Relaxed structures from a DFT study of gaseous WH2; name: tungsten dihydride

They can include metastable forms and fragments. An ion may have rearranged or come apart. Learned potentials proposed many of the starting structures.

The neutral form of WH2 (2 H and 1 W atoms, quintet), relaxed in ωB97X-D3(BJ):
3
pbc="F F F"
W -0.169 -0.487 0.345
H 1.44 0.123 0.322
H -1.27 0.364 -0.667

The cation of WH2 (2 H and 1 W atoms, charge +1, sextet), relaxed in ωB97X-D3(BJ):
3
pbc="F F F"
W 0.512 0.529 1.025
H -0.172 0.064 -0.724
H -0.34 -0.592 -0.301

The anion of WH2 (2 H and 1 W atoms, charge -1, sextet), relaxed in ωB97X-D3(BJ):
3
pbc="F F F"
W -0.002 -0.004 0.003
H 1.77 -0.155 0.637
H -1.768 0.159 -0.64
